Relaxed surfaces of AgLiAl2Zn4O8 (Pc)

Miller indices refer to the conventional cell with roughly a = 8.4 Å, b = 5.4 Å, c = 8.4 Å, beta = 103.2°. A slab's termination, or an adsorbate's site, needn't be the most stable one. Unless it was free, the lattice is the bulk crystal's, which may come from another functional.

A (11-1) slab (6 Ag, 12 Al, 6 Li, 48 O and 24 Zn atoms), relaxed in r2SCAN with the first 32 atoms held:
96
Lattice="9.9289 0 0 -4.475 8.9079 0 0 0 26.3005" pbc="T T F"
O 7.35 2.392 11.445
Zn 1.397 8.282 11.401
Zn -1.259 3.864 11.461
O 0.306 6.639 11.553
Ag 8.81 0.606 11.711
Li 1.661 5.198 11.774
O 3.193 7.543 11.816
O 0.612 3.292 11.887
Li 3.398 1.05 12.439
O 4.904 3.411 12.515
Ag 5.998 5.411 12.473
O -2.106 8.04 12.525
O 5.316 0.681 12.782
Al 6.199 2.224 12.775
Al -0.931 6.719 12.823
O -1.693 5.136 12.894
Al 0.775 2.59 13.529
O 2.503 5.488 13.546
Al 3.419 7.01 13.495
O -0.059 1.052 13.695
O 2.482 2.204 13.85
Zn 3.57 3.855 13.855
Zn -3.495 8.315 13.892
O 5.106 6.841 14.018
O 7.188 2.482 14.225
O -0.19 6.924 14.428
O 2.777 8.276 14.547
Zn 0.853 8.603 14.492
Zn -1.791 4.188 14.6
O 0.118 3.67 14.774
Zn 8.319 0.995 14.899
Zn 1.027 5.425 14.865
O 0.621 0.648 7.184
Ag -2.923 7.635 7.304
O 3.493 4.757 7.473
Zn 4.704 6.152 7.536
Zn 2.013 1.823 7.559
O 6.545 5.582 7.636
Li 4.627 3.272 7.717
O 3.825 1.577 7.867
Ag -0.849 3.554 8.001
O 8.123 1.603 8.36
Li 2.058 7.952 8.427
Al 9.369 0.407 8.482
O 4.048 7.721 8.543
O 1.221 6.284 8.554
O 1.348 3.318 8.669
Al 2.218 4.872 8.656
Al 3.949 0.672 9.348
Al 6.668 5.077 9.31
O 5.695 3.594 9.394
O -1.395 8.043 9.398
Zn 6.752 1.949 9.582
Zn -0.329 6.414 9.601
O 5.653 0.308 9.72
O -1.587 4.889 9.839
O 0.405 0.578 10.014
Zn 1.356 2.287 10.344
O 2.991 4.965 10.312
Zn 4.009 6.663 10.251
O 5.954 6.332 10.38
Zn 4.18 3.458 10.612
Zn -2.918 7.992 10.578
O 3.244 1.715 10.65
Zn 2.73 1.265 15.519
Zn 5.525 5.763 15.559
O 4.225 4.264 15.721
O -2.851 8.541 15.805
Ag 5.663 2.449 15.876
Li -1.498 7.131 15.856
O 4.47 0.503 16.15
O 7.327 5.158 16.147
Li 0.193 2.934 16.615
O 9.158 1.088 16.728
O 1.793 5.393 16.717
Ag 2.761 7.465 16.694
O 2.144 2.603 16.96
Al 2.998 4.151 16.977
Al -4.145 8.63 17.004
O 5.042 7.042 17.09
Zn 7.616 1.267 17.819
Al 7.597 4.439 17.781
Zn 0.284 5.628 17.817
Al 0.311 8.877 17.836
O -0.659 4.05 17.945
O -0.553 7.324 17.976
O 6.715 2.941 18.116
O 1.972 8.818 18.308
Zn 2.224 1.443 18.44
O 3.853 4.33 18.539
Zn 5.061 5.764 18.475
O -3.369 8.858 18.601
Zn 4.947 2.759 18.725
Zn -2.293 7.306 18.759
O 4.02 1.146 18.944
O 6.903 5.595 18.958
